Relaxed structures from a DFT study of interstitial H near the interface of amorphous HfO2 on amorphous SiO2

They can include metastable forms and reference structures, such as a clean host or a free molecule. Learned potentials proposed many of the starting structures, and made any amorphous part.

A periodic cell (HHf40O150Si35, charge +1), relaxed in r2SCAN:
226
Lattice="11 0 0 0 11 0 0 0 24.3671" pbc="T T T"
O 7.052 3.645 0.108
Hf 8.023 7.347 0.127
Si 8.032 2.334 0.176
Hf 3.26 10.707 0.271
O 0.8 8.596 0.497
O 1.173 3.272 0.582
O 7.075 1.192 0.904
Hf 4.327 7.559 0.94
O 9.345 2.78 1.065
Hf 10.594 4.649 1.133
O 1.53 0.223 1.336
O 8.712 5.738 1.334
O 6.242 8.024 1.26
Hf 10.79 10.199 1.251
O 9.043 8.656 1.439
Hf 7.322 10.071 1.515
O 3.947 0.826 1.883
O 3.406 9.237 1.898
O 9.133 0.141 1.997
Hf 2.235 2.118 2.075
O 0.571 5.938 2.337
O 4.198 3.284 2.408
O 3.393 6.675 2.498
Hf 5.679 1.892 2.626
O 7.411 2.918 2.921
O 5.844 10.771 2.896
O 0.29 1.717 3.046
Hf 7.818 4.902 3.008
O 0.215 9.076 2.998
Hf 9.306 1.899 3.106
O 9.799 4.154 3.215
Hf 1.65 7.616 3.282
O 1.826 3.705 3.371
O 7.636 9.226 3.367
O 5.872 5.406 3.451
Hf 9.369 8.261 3.515
Hf 3.689 10.453 3.522
Hf 3.826 4.923 3.575
O 2.591 1.065 3.963
O 8.226 6.624 4.061
O 8.256 0.603 4.388
Hf 0.344 5.027 4.357
O 2.743 8.792 4.511
O 5.446 1.684 4.595
O 2.171 6.021 4.649
O 10.889 7.091 4.564
Hf 6.675 10.194 4.849
Hf 1.137 2.029 5.014
O 9.988 2.38 5.21
O 4.681 10.241 5.221
O 3.923 3.914 5.334
O 7.539 4.407 5.281
Hf 6.536 6.293 5.368
O 6.148 8.258 5.359
O 9.306 8.977 5.453
O 4.518 6.333 5.604
O 0.32 0.209 5.68
O 1.28 3.908 5.813
Hf 9.247 0.375 6.12
O 10.115 5.272 6.08
Hf 4.159 8.409 6.149
Hf 4.506 2.197 6.272
Hf 8.908 3.657 6.471
Hf 9.865 7.277 6.463
O 2.49 1.679 6.619
Hf 2.794 5.216 6.593
O 7.349 10.646 6.715
O 7.886 6.662 6.956
O 8.401 1.84 7.183
O 0.562 8.065 7.215
O 2.879 9.816 7.246
Hf 0.928 10.084 7.187
O 4.941 0.604 7.511
O 3.184 7.066 7.511
O 5.979 2.894 7.554
O 9.903 10.345 7.787
O 5.114 8.773 7.913
O 3.439 3.747 7.971
O 1.255 5.522 8.001
O 0.055 2.976 8.056
Hf 6.817 0.957 8.235
O 8.772 4.253 8.428
O 5.627 5.747 8.363
Hf 1.877 2.255 8.486
O 1.063 0.387 8.718
Hf 7.677 6.026 8.905
Hf 1.722 7.373 8.929
Hf 4.023 10.429 8.92
O 9.706 6.608 8.971
Hf 10.763 4.632 9.117
Hf 5.168 3.898 9.187
Hf 4.825 7.438 9.355
O 3.433 1.392 9.53
O 3.145 8.697 9.621
O 6.085 10.47 9.591
O 8.481 1.066 9.661
O 0.415 8.891 9.687
Hf 10.19 10.755 9.747
O 6.895 7.617 9.802
O 6.018 2.175 10.064
O 3.325 6.176 10.056
O 6.926 4.565 10.193
O 1.407 3.559 10.286
O 0.784 6.135 10.459
Hf 8.037 2.872 10.563
O 9.032 9.291 10.65
O 9.866 3.733 10.85
Hf 10.274 7.614 10.815
O 4.033 3.812 10.991
Hf 7.031 9.378 10.975
O 10.906 0.945 11.123
O 5.08 8.389 11.306
Hf 4.22 1.755 11.426
Hf 2.381 5.031 11.358
O 3.924 10.694 11.355
O 8.819 6.571 11.782
Hf 0.253 2.644 11.911
Si 4.164 9.366 12.242
O 7.275 10.857 12.236
O 2.401 2.028 12.359
O 7.966 2.384 12.435
O 0.298 7.762 12.479
H 4.518 5.243 12.617
O 5.487 1.687 12.92
O 1.068 4.434 12.999
O 3.826 5.807 13.019
O 7.188 8.158 12.963
O 2.883 8.693 12.983
Si 7.028 1.21 13.075
Si 8.305 6.968 13.241
O 5.165 9.729 13.504
O 0.363 1.986 13.804
Si 1.895 1.507 13.851
O 2.034 10.928 13.916
Si 0.001 7.606 14.044
O 7.66 5.755 14.093
O 9.39 7.694 14.204
Si 6.208 8.715 14.188
O 9.701 4.203 14.286
Si 2.218 9.398 14.312
Si 0.287 4.632 14.471
O 7.437 0.975 14.623
Si 4.477 6.059 14.568
O 5.44 7.351 14.609
O 5.173 4.611 14.729
O 0.488 6.218 14.693
O 0.81 8.784 14.782
O 2.866 2.189 14.926
Si 8.424 4.768 15.147
O 7.166 9.429 15.271
O 3.241 9.267 15.541
Si 7.784 10.888 15.748
O 7.3 3.795 15.84
O 0.775 3.95 15.849
O 3.494 6.245 15.834
Si 5.687 3.865 16.092
O 9.361 10.975 16.141
O 5.015 2.41 16.341
Si 3.445 1.992 16.425
O 9.129 5.56 16.361
O 3.105 0.508 16.936
O 0.406 1.486 16.851
Si 3.416 9.933 16.996
Si 0.969 2.999 17.146
O 7.09 0.242 17.154
O 5.098 4.782 17.318
Si 4.184 6.139 17.33
Si 10.092 0.697 17.41
O 2.574 2.961 17.392
O 4.949 9.871 17.378
O 5.247 7.321 17.607
Si 8.958 5.768 17.949
O 2.539 9.084 18.041
O 9.226 1.848 18.187
O 7.614 6.556 18.212
Si 6.229 10.354 18.17
O 3.031 6.413 18.426
O 0.225 3.508 18.498
O 10.221 6.607 18.477
O 10.408 10.588 18.553
O 8.767 4.367 18.713
Si 6.435 7.48 18.698
O 6.965 9.003 18.672
Si 9.732 3.132 19.047
Si 2.634 7.863 19.104
O 5.918 0.256 19.46
O 1.205 7.693 19.764
Si 10.669 7.271 19.873
Si 9.89 10.228 20.054
O 5.951 7.016 20.174
O 3.703 8.31 20.248
O 9.832 8.621 20.204
O 8.417 10.824 20.337
Si 6.987 0.508 20.641
O 9.651 2.879 20.657
O 7.167 2.095 20.795
O 10.448 6.18 21.06
O 10.919 10.892 21.123
Si 4.758 7.485 21.169
Si 8.338 2.845 21.617
O 3.939 6.228 21.769
O 7.792 4.308 22.028
O 6.352 10.914 21.988
O 5.434 8.443 22.305
O 1.038 7.479 22.542
Si 0.418 0.284 22.6
O 0.963 1.829 22.618
Si 10.658 6.564 22.626
O 5.192 4.161 22.728
O 2.584 4.064 22.801
Si 3.869 5.083 22.93
O 1.727 10.24 22.948
O 8.554 2.029 23.024
Si 6.121 9.728 23.025
O 9.417 7.432 23.14
Si 6.68 4.591 23.184
Si 1.929 2.772 23.538
Si 1.618 8.614 23.494
O 6.738 6.128 23.597
O 10.812 5.328 23.667
O 7.49 9.353 23.826
O 10.403 10.924 23.776
O 3.196 8.556 23.856
O 3.031 1.762 24.177
O 5.202 10.291 24.245
O 3.917 5.859 24.342

A periodic cell (HHf40O150Si35, charge +1), relaxed in r2SCAN:
226
Lattice="11 0 0 0 11 0 0 0 24.3671" pbc="T T T"
O 7.046 3.71 0.07
Hf 8.045 7.372 0.147
Si 7.996 2.388 0.183
Hf 3.325 10.771 0.23
O 1.208 3.285 0.57
O 0.826 8.729 0.587
O 7.027 1.276 0.932
Hf 4.342 7.606 0.906
O 9.31 2.816 1.083
Hf 10.606 4.625 1.152
O 6.254 8.026 1.225
O 1.642 0.276 1.289
O 9.049 8.731 1.405
Hf 10.824 10.397 1.376
O 8.722 5.849 1.494
Hf 7.266 10.102 1.478
O 3.993 0.905 1.875
O 3.454 9.292 1.877
O 9.021 0.157 1.985
Hf 2.241 2.12 2.064
O 0.655 5.885 2.293
O 4.169 3.388 2.522
O 3.444 6.715 2.48
Hf 5.659 1.966 2.702
O 0.171 1.437 2.934
O 5.836 10.809 2.934
O 7.377 3.031 2.977
O 0.199 9.145 3.014
Hf 9.239 1.897 3.101
O 9.817 4.14 3.235
Hf 7.904 4.984 3.195
Hf 1.626 7.641 3.21
O 7.54 9.145 3.3
O 1.541 3.491 3.412
Hf 9.333 8.29 3.41
Hf 3.723 10.47 3.499
O 5.976 5.511 3.629
Hf 4.001 5.092 3.667
O 2.551 1.027 3.923
Hf 0.387 4.999 4.338
O 8.338 6.671 4.337
O 8.169 0.606 4.362
O 10.912 7.109 4.413
O 2.75 8.768 4.466
O 5.367 1.711 4.644
O 2.191 5.994 4.602
Hf 6.67 10.11 4.841
Hf 1.115 1.987 4.974
O 9.989 2.333 5.178
O 4.68 10.189 5.223
O 3.888 3.9 5.332
O 9.268 9.102 5.316
O 6.145 8.184 5.442
O 7.632 4.425 5.455
O 4.482 6.299 5.577
O 0.283 0.171 5.681
Hf 6.546 6.232 5.672
O 1.275 3.878 5.832
O 10.176 5.302 6.044
Hf 9.2 0.35 6.066
Hf 4.118 8.37 6.109
Hf 9.822 7.309 6.218
Hf 4.456 2.218 6.342
O 2.431 1.646 6.606
Hf 9.074 3.623 6.574
Hf 2.756 5.169 6.58
O 7.292 10.653 6.699
O 8.039 6.792 7.065
O 0.454 8.048 7.136
O 8.374 1.833 7.157
Hf 0.817 10.09 7.228
O 2.768 9.717 7.339
O 4.877 0.569 7.539
O 3.155 7.031 7.461
O 5.918 2.882 7.638
O 9.797 10.328 7.766
O 3.421 3.696 7.945
O 5.075 8.749 7.889
O 10.988 3.058 8.012
O 1.252 5.515 8.036
O 5.815 5.771 8.094
Hf 6.776 0.96 8.214
Hf 1.802 2.273 8.456
O 8.787 4.24 8.509
O 0.891 0.477 8.691
Hf 1.661 7.422 8.789
Hf 7.786 6.04 8.946
Hf 4.021 10.314 8.908
Hf 5.101 4.032 9.243
Hf 10.819 4.649 9.237
O 9.783 6.509 9.259
Hf 4.893 7.367 9.331
O 3.306 1.279 9.504
O 0.412 8.959 9.594
O 6.098 10.434 9.573
O 8.419 1.135 9.652
O 3.18 8.492 9.67
Hf 10.095 10.807 9.733
O 6.931 7.609 9.808
O 3.797 5.782 9.931
O 5.935 2.192 10.12
O 6.867 4.626 10.199
O 1.39 3.55 10.266
O 1.065 6.286 10.504
Hf 7.989 2.933 10.555
O 9.048 9.298 10.684
O 9.841 3.713 10.909
Hf 10.405 7.69 10.903
O 3.974 3.637 11.03
Hf 7.039 9.347 10.978
O 10.807 0.918 11.156
Hf 4.176 1.659 11.263
O 5.124 8.322 11.304
O 3.93 10.59 11.283
Hf 2.582 5.087 11.458
Hf 0.294 2.631 11.877
O 8.965 6.657 11.905
O 7.202 10.951 12.136
Si 4.184 9.296 12.218
O 2.399 1.861 12.312
O 7.829 2.477 12.451
O 0.349 7.93 12.584
O 1.052 4.366 12.957
O 3.498 5.91 13.008
O 7.268 8.242 12.994
O 2.923 8.686 13.017
Si 7.074 1.211 13.089
O 5.42 1.635 13.089
Si 8.396 7.075 13.334
O 5.2 9.749 13.44
Si 1.868 1.417 13.813
O 0.359 1.947 13.773
H 5.027 1.923 13.93
O 1.949 10.847 13.992
Si 0.058 7.627 14.134
O 7.718 5.874 14.171
Si 6.167 8.682 14.169
O 9.663 4.17 14.255
O 9.455 7.815 14.321
Si 0.26 4.577 14.411
Si 4.333 6.049 14.378
O 5.373 7.314 14.424
Si 2.302 9.345 14.38
O 7.483 0.917 14.607
O 5.086 4.616 14.604
O 0.438 6.158 14.641
O 2.901 2.121 14.834
O 0.976 8.652 14.966
Si 8.431 4.782 15.144
O 7.059 9.395 15.319
O 3.403 9.32 15.558
O 7.248 3.825 15.751
O 0.74 3.889 15.79
O 3.483 6.288 15.754
Si 7.706 10.84 15.789
Si 5.635 3.938 15.982
O 4.989 2.452 16.207
O 9.258 10.899 16.262
Si 3.428 2.005 16.366
O 9.168 5.469 16.402
O 0.349 1.447 16.843
O 3.127 0.531 16.912
Si 3.383 9.952 17.044
O 6.882 0.29 17.091
Si 0.923 2.969 17.101
O 5.07 4.816 17.232
Si 4.207 6.211 17.213
O 2.536 2.957 17.319
Si 10.057 0.666 17.463
O 5.332 7.348 17.455
O 4.809 9.842 17.701
Si 8.969 5.737 17.977
O 2.386 9.104 17.982
O 9.192 1.824 18.231
O 7.641 6.561 18.204
Si 6.195 10.38 18.221
O 3.096 6.499 18.352
O 0.2 3.489 18.459
O 10.229 6.571 18.518
Si 6.462 7.525 18.605
O 7.037 9.041 18.572
O 10.425 10.594 18.621
O 8.749 4.351 18.765
Si 9.727 3.118 19.065
Si 2.613 7.901 19.057
O 5.974 0.276 19.523
O 1.233 7.634 19.783
Si 10.691 7.247 19.904
O 5.923 7.113 20.078
Si 9.91 10.216 20.119
O 3.678 8.396 20.187
O 9.874 8.608 20.242
O 8.432 10.79 20.415
Si 7.034 0.538 20.697
O 9.704 2.881 20.681
O 7.228 2.125 20.796
O 10.489 6.176 21.11
Si 4.742 7.568 21.094
O 10.916 10.899 21.193
Si 8.383 2.878 21.633
O 3.942 6.303 21.708
O 7.837 4.349 22.007
O 6.363 0.002 22.054
O 5.426 8.521 22.237
Si 0.435 0.343 22.648
O 0.997 1.881 22.606
O 1.04 7.516 22.64
O 5.217 4.242 22.652
Si 10.67 6.59 22.669
O 2.604 4.127 22.778
Si 3.89 5.156 22.87
O 8.559 2.066 23.046
Si 6.15 9.748 23.014
O 1.738 10.296 22.974
Si 6.703 4.649 23.139
O 9.431 7.466 23.154
Si 1.978 2.821 23.514
O 6.782 6.182 23.557
Si 1.605 8.687 23.562
O 10.777 5.341 23.707
O 7.518 9.355 23.793
O 10.45 0.04 23.864
O 3.205 8.624 23.852
O 3.102 1.815 24.119
O 3.946 5.925 24.285
O 5.279 10.277 24.297

A periodic cell (HHf40O150Si35, charge +1), relaxed in r2SCAN:
226
Lattice="11 0 0 0 11 0 0 0 24.3671" pbc="T T T"
O 7.012 3.633 0.107
Si 8.023 2.34 0.161
Hf 7.991 7.362 0.153
Hf 3.22 10.712 0.262
O 0.766 8.592 0.538
O 1.123 3.284 0.6
O 7.072 1.189 0.883
Hf 4.312 7.583 0.917
O 9.329 2.794 1.052
Hf 10.558 4.674 1.145
O 8.681 5.736 1.318
O 6.224 8.065 1.283
Hf 10.759 10.199 1.292
O 1.496 0.229 1.371
O 9.027 8.655 1.489
Hf 7.344 10.087 1.55
O 3.938 0.842 1.866
O 3.431 9.275 1.874
O 9.123 0.178 2.041
Hf 2.215 2.125 2.072
O 4.169 3.301 2.352
O 0.524 5.974 2.366
Hf 5.674 1.913 2.548
O 3.366 6.709 2.469
O 7.401 2.927 2.895
O 5.885 10.818 2.895
Hf 7.762 4.92 2.982
O 0.274 1.759 3.086
Hf 9.303 1.945 3.136
O 0.196 9.104 3.053
O 9.77 4.18 3.222
Hf 1.644 7.642 3.291
O 1.815 3.721 3.383
O 5.829 5.449 3.399
O 7.683 9.29 3.433
Hf 3.801 4.939 3.506
Hf 3.719 10.487 3.509
Hf 9.385 8.281 3.633
O 2.606 1.1 3.968
O 8.212 6.636 4.027
Hf 0.298 5.083 4.377
O 8.321 0.663 4.477
O 5.467 1.744 4.536
O 2.804 8.812 4.458
O 2.183 6.053 4.616
O 10.924 7.128 4.655
Hf 6.745 10.258 4.904
Hf 1.164 2.128 5.011
O 7.449 4.423 5.213
O 4.751 10.281 5.183
O 9.96 2.5 5.296
O 3.928 3.999 5.297
Hf 6.56 6.349 5.372
O 6.225 8.319 5.412
O 4.555 6.395 5.65
O 9.273 8.918 5.606
O 0.328 0.32 5.684
O 1.263 3.991 5.825
O 10.053 5.305 6.092
Hf 4.212 8.458 6.117
Hf 9.286 0.555 6.238
Hf 4.548 2.289 6.184
Hf 8.78 3.782 6.482
O 2.55 1.817 6.583
Hf 2.8 5.32 6.557
Hf 9.866 7.286 6.657
O 7.434 10.723 6.791
O 7.831 6.557 7.018
O 2.959 9.862 7.014
Hf 1.065 10.261 7.178
O 8.396 1.972 7.307
O 0.562 8.293 7.304
O 4.919 0.715 7.473
O 5.979 2.983 7.539
O 3.195 7.123 7.551
O 1.162 5.661 7.874
O 5.065 8.887 7.909
O 10.166 10.693 7.947
O 3.44 3.926 7.958
O 0.195 2.912 8.209
Hf 6.773 1.024 8.287
Hf 2.073 2.398 8.519
O 8.832 4.347 8.479
O 5.567 5.763 8.546
O 1.834 0.361 8.735
Hf 3.891 10.533 8.796
O 9.661 6.856 8.889
Hf 1.654 7.444 8.921
Hf 10.808 4.638 9.08
Hf 7.649 6.092 9.084
Hf 5.159 3.834 9.219
Hf 4.722 7.502 9.311
O 3.038 8.836 9.517
O 3.739 1.949 9.631
O 5.984 10.576 9.568
O 8.463 1.002 9.738
O 6.784 7.761 9.714
O 0.36 8.926 9.934
Hf 10.09 10.725 9.92
O 6.161 2.202 10.068
O 6.92 4.537 10.235
O 3.158 6.377 10.174
O 0.621 6.164 10.292
O 1.532 3.751 10.421
Hf 8.098 2.885 10.564
O 8.945 9.247 10.732
O 9.927 3.766 10.838
Hf 10.264 7.585 10.903
Hf 6.92 9.463 10.91
O 0.048 0.995 11.006
O 4.977 8.493 11.236
O 4.201 4.021 11.305
O 8.541 6.428 11.324
O 3.899 10.832 11.357
Hf 4.211 1.82 11.592
Hf 2.178 5.505 11.664
Hf 0.359 2.727 11.839
H 4.813 4.431 11.935
Si 4.117 9.469 12.207
O 7.241 10.893 12.22
O 8.045 2.399 12.433
O 0.812 7.087 12.399
O 2.398 1.994 12.457
Si 8.197 6.87 12.84
O 7.114 8.099 12.796
O 2.778 8.895 12.886
O 5.566 1.779 12.995
Si 7.098 1.242 13.083
O 0.887 4.42 13.117
O 3.376 6.059 13.192
O 9.596 7.647 13.255
O 5.147 9.714 13.474
O 0.264 2.054 13.768
Si 0.12 7.337 13.842
Si 1.762 1.516 13.919
O 7.74 5.769 13.896
Si 6.189 8.64 14.092
O 1.761 10.942 14.063
Si 2.099 9.411 14.271
Si 4.273 6.116 14.517
O 5.41 7.305 14.526
O 0.709 8.644 14.537
O 7.551 0.939 14.601
O 9.559 4.079 14.56
Si 0.139 4.492 14.602
O 4.96 4.639 14.66
O 0.155 6.114 14.852
O 2.752 2.161 14.991
O 7.238 9.338 15.111
Si 8.28 4.865 15.159
O 3.087 9.223 15.517
O 7.136 3.881 15.741
Si 7.817 10.786 15.678
O 3.499 6.364 15.931
O 0.74 3.888 15.968
Si 5.532 3.882 15.992
O 4.977 2.377 16.238
O 9.375 10.824 16.152
O 8.717 5.88 16.345
Si 3.434 1.936 16.439
O 0.412 1.38 16.846
O 3.193 0.437 16.939
O 7.03 0.116 17.036
Si 3.4 9.851 16.97
Si 0.975 2.88 17.217
O 4.971 4.685 17.295
O 4.942 9.656 17.306
Si 10.103 0.579 17.404
Si 4.245 6.14 17.363
O 2.577 2.853 17.464
O 5.494 7.133 17.6
Si 8.924 5.77 17.95
O 2.525 9.074 18.069
Si 6.21 10.233 18.084
O 9.205 1.709 18.168
O 8.825 4.228 18.377
O 10.282 6.499 18.425
O 3.18 6.479 18.529
O 0.246 3.321 18.593
O 7.015 8.942 18.636
O 10.45 10.5 18.564
O 7.756 6.466 18.763
Si 6.502 7.422 18.826
Si 9.692 3.029 18.981
Si 2.634 7.886 19.167
O 5.901 0.175 19.351
Si 10.655 7.203 19.838
O 1.189 7.632 19.755
Si 9.87 10.162 20.048
O 9.809 8.552 20.167
O 5.844 7.104 20.26
O 8.398 10.781 20.278
O 3.608 8.397 20.373
Si 6.945 0.425 20.56
O 9.503 2.903 20.591
O 7.073 2.013 20.78
O 10.42 6.146 21.055
O 10.85 10.842 21.157
Si 4.654 7.522 21.26
Si 8.22 2.821 21.581
O 3.837 6.235 21.793
O 6.306 10.777 21.878
O 7.661 4.279 21.993
O 0.96 7.513 22.546
O 5.363 8.38 22.455
Si 0.345 0.276 22.626
O 0.881 1.826 22.635
Si 10.6 6.569 22.617
O 2.505 4.066 22.81
O 5.113 4.172 22.765
O 8.509 2.038 22.995
Si 3.786 5.088 22.952
Si 6.085 9.719 23.041
O 1.663 10.248 22.98
O 9.346 7.427 23.121
Si 6.61 4.59 23.199
Si 1.853 2.775 23.547
Si 1.556 8.621 23.517
O 6.703 6.118 23.644
O 10.775 5.351 23.677
O 10.344 10.919 23.816
O 3.137 8.566 23.861
O 7.458 9.382 23.854
O 2.961 1.771 24.186
O 5.146 10.365 24.192
O 3.849 5.868 24.361

A periodic cell (HHf40O150Si35, charge -1), relaxed in r2SCAN:
226
Lattice="11 0 0 0 11 0 0 0 24.3671" pbc="T T T"
O 7.014 3.677 0.043
Si 7.969 2.352 0.153
Hf 8.041 7.34 0.158
Hf 3.319 10.76 0.189
O 1.224 3.215 0.57
O 0.788 8.723 0.594
O 6.982 1.238 0.868
Hf 4.325 7.603 0.911
O 9.293 2.779 1.035
Hf 10.586 4.591 1.125
O 1.642 0.249 1.225
O 6.248 8.001 1.247
O 8.731 5.744 1.381
O 9.011 8.675 1.444
Hf 10.807 10.418 1.415
Hf 7.244 10.072 1.486
O 3.937 0.903 1.852
O 3.465 9.284 1.855
O 8.966 0.142 1.969
Hf 2.161 2.062 2.113
O 0.624 5.843 2.286
O 4.112 3.374 2.512
O 3.407 6.72 2.466
Hf 5.614 1.955 2.64
O 0.131 1.305 2.809
O 7.357 2.972 2.901
O 5.806 10.812 2.888
O 0.194 9.142 3.026
Hf 9.245 1.872 3.101
Hf 7.874 4.924 3.1
O 9.79 4.1 3.195
Hf 1.608 7.62 3.237
O 1.444 3.399 3.444
O 7.563 9.229 3.355
O 5.951 5.51 3.49
Hf 9.329 8.312 3.475
Hf 3.689 10.449 3.494
Hf 3.991 5.093 3.653
O 2.506 0.996 3.949
O 8.27 6.673 4.152
Hf 0.363 4.965 4.33
O 8.222 0.62 4.393
O 10.898 7.094 4.443
O 2.754 8.762 4.44
O 5.398 1.695 4.592
O 2.178 5.973 4.57
Hf 6.636 10.222 4.849
Hf 1.155 1.978 5.116
O 10.051 2.328 5.14
O 4.64 10.255 5.219
O 3.871 3.896 5.291
O 7.61 4.436 5.304
O 6.128 8.272 5.372
O 9.33 9.051 5.399
O 4.524 6.313 5.533
Hf 6.581 6.333 5.485
O 0.347 0.152 5.807
O 1.28 3.91 5.841
O 10.143 5.285 5.987
Hf 9.269 0.288 6.11
Hf 4.128 8.431 6.161
Hf 4.494 2.224 6.303
Hf 9.905 7.29 6.335
Hf 9.004 3.629 6.483
Hf 2.753 5.188 6.587
O 2.48 1.702 6.67
O 7.334 10.646 6.688
O 7.98 6.786 6.962
O 8.475 1.809 7.169
O 0.547 8.018 7.168
O 2.853 9.838 7.308
O 3.134 7.071 7.412
Hf 0.888 10.037 7.382
O 4.963 0.637 7.528
O 6.016 2.95 7.46
O 9.821 10.338 7.848
O 3.473 3.748 7.917
O 5.124 8.758 7.887
O 0.046 3.017 8.037
O 1.262 5.494 8.03
Hf 6.865 1.005 8.228
O 5.707 5.821 8.215
O 8.831 4.358 8.31
Hf 1.876 2.275 8.597
O 0.948 0.48 8.787
Hf 7.758 6.062 8.889
Hf 1.788 7.338 8.937
Hf 4.09 10.476 8.987
Hf 5.205 3.983 9.095
O 9.753 6.587 9.092
Hf 10.758 4.624 9.194
Hf 4.895 7.466 9.377
O 6.181 10.451 9.541
O 3.403 1.364 9.575
O 3.222 8.7 9.631
O 0.5 8.891 9.575
O 8.435 1.149 9.753
O 6.951 7.627 9.814
Hf 10.088 10.922 9.8
O 5.987 2.135 9.867
O 3.415 6.165 9.969
O 6.938 4.615 10.092
O 1.329 3.551 10.316
O 0.888 6.174 10.496
O 9.108 9.337 10.673
O 4.008 3.814 10.8
Hf 10.375 7.673 10.814
Hf 7.761 2.874 10.865
O 9.709 3.705 10.872
Hf 7.091 9.383 10.972
O 10.934 0.942 11.218
O 5.151 8.422 11.308
O 4.129 10.766 11.331
Hf 2.537 5.082 11.445
Hf 4.453 1.9 11.492
H 6.096 3.189 11.829
O 8.922 6.62 11.794
Hf 0.177 2.718 11.909
Si 4.257 9.436 12.237
O 7.291 10.823 12.263
O 2.557 2.117 12.366
O 0.367 7.806 12.495
O 8.068 2.227 12.695
O 2.912 8.821 12.902
O 1.006 4.438 12.98
O 3.491 5.877 13.023
O 7.236 8.157 12.97
Si 7.032 1.087 13.242
O 5.461 1.451 13.156
Si 8.377 7.001 13.241
O 5.219 9.688 13.551
Si 1.966 1.574 13.797
O 0.426 2.027 13.784
O 2.061 10.99 13.93
O 7.708 5.786 14.072
Si 0.062 7.618 14.053
O 9.45 7.737 14.215
Si 6.197 8.593 14.197
O 9.7 4.188 14.315
Si 2.265 9.453 14.263
Si 4.324 5.99 14.392
Si 0.29 4.625 14.466
O 5.391 7.233 14.484
O 5.056 4.55 14.632
O 0.48 6.212 14.715
O 7.453 0.763 14.763
O 0.889 8.792 14.78
O 2.862 2.239 14.951
Si 8.409 4.77 15.128
O 7.145 9.223 15.366
O 3.297 9.29 15.493
O 7.25 3.805 15.759
O 3.466 6.24 15.771
Si 7.809 10.661 15.849
O 0.764 3.945 15.861
Si 5.63 3.866 15.989
O 9.396 10.791 16.221
O 5.016 2.398 16.346
Si 3.446 1.991 16.425
O 9.075 5.558 16.374
O 0.386 1.448 16.843
O 3.11 0.501 16.926
Si 3.407 9.926 16.959
Si 0.958 2.965 17.13
O 5.077 4.779 17.238
Si 4.168 6.136 17.232
O 7.16 0.044 17.27
Si 10.1 0.635 17.429
O 2.557 2.926 17.418
O 4.915 9.838 17.428
O 5.259 7.287 17.573
Si 8.938 5.74 17.962
O 2.487 9.07 17.972
O 9.204 1.798 18.163
O 7.62 6.545 18.293
Si 6.18 10.272 18.26
O 3.025 6.416 18.356
O 0.203 3.462 18.488
O 10.211 6.564 18.502
O 10.45 10.599 18.633
O 8.745 4.322 18.696
Si 6.373 7.392 18.738
O 6.841 8.928 18.862
Si 9.71 3.084 19.02
Si 2.619 7.854 19.035
O 5.863 0.25 19.492
O 1.209 7.679 19.747
Si 10.675 7.255 19.881
Si 9.865 10.216 20.099
O 5.847 6.862 20.179
O 3.702 8.323 20.165
O 9.832 8.603 20.218
O 8.373 10.794 20.328
Si 6.957 0.504 20.648
O 9.627 2.843 20.635
O 7.141 2.092 20.775
O 10.493 6.176 21.083
Si 4.692 7.478 21.138
O 10.824 10.884 21.218
Si 8.314 2.844 21.595
O 3.809 6.287 21.771
O 7.78 4.32 21.974
O 6.338 10.927 22.012
O 5.407 8.455 22.238
O 0.934 1.856 22.607
O 5.175 4.242 22.644
O 1.016 7.505 22.638
Si 0.378 0.316 22.665
Si 10.667 6.555 22.655
O 2.564 4.091 22.792
Si 3.835 5.124 22.913
O 8.511 2.035 23.003
Si 6.142 9.691 23
O 1.687 10.267 22.954
Si 6.668 4.634 23.127
O 9.414 7.406 23.149
Si 1.967 2.756 23.5
O 6.755 6.163 23.555
Si 1.567 8.674 23.574
O 10.805 5.293 23.668
O 3.171 8.602 23.841
O 7.511 9.309 23.776
O 10.405 0.02 23.888
O 3.131 1.73 23.959
O 3.923 5.886 24.326
O 5.269 10.222 24.277
